Relaxed structures from a DFT study of a free-standing (100) film of 5 cation layers cut from rutile (P42/mnm) SnO2; bare

They can include metastable forms, forms that only their symmetry keeps from distorting, and reference structures, such as a clean host or a free molecule. Many lattices were held, and may come from another functional. Learned potentials proposed many of the starting structures, and made any amorphous part.

A film (10 O and 5 Sn atoms), relaxed in r2SCAN+rVV10:
15
Lattice="3.2005 0 0 0 4.7479 0 0 0 25.6" pbc="T T F"
O 1.602 4.065 6.999
Sn 0.002 4.688 8.023
O 1.602 1.061 8.868
O 0.002 3.36 9.55
Sn 1.602 2.377 10.424
O 0.002 1.431 11.321
O 1.602 3.807 11.901
Sn 0.002 0.003 12.8
O 1.602 0.947 13.7
O 0.002 3.323 14.279
Sn 1.602 2.376 15.176
O 0.002 1.394 16.05
O 1.602 3.693 16.732
Sn 0.002 0.066 17.577
O 1.602 0.69 18.601
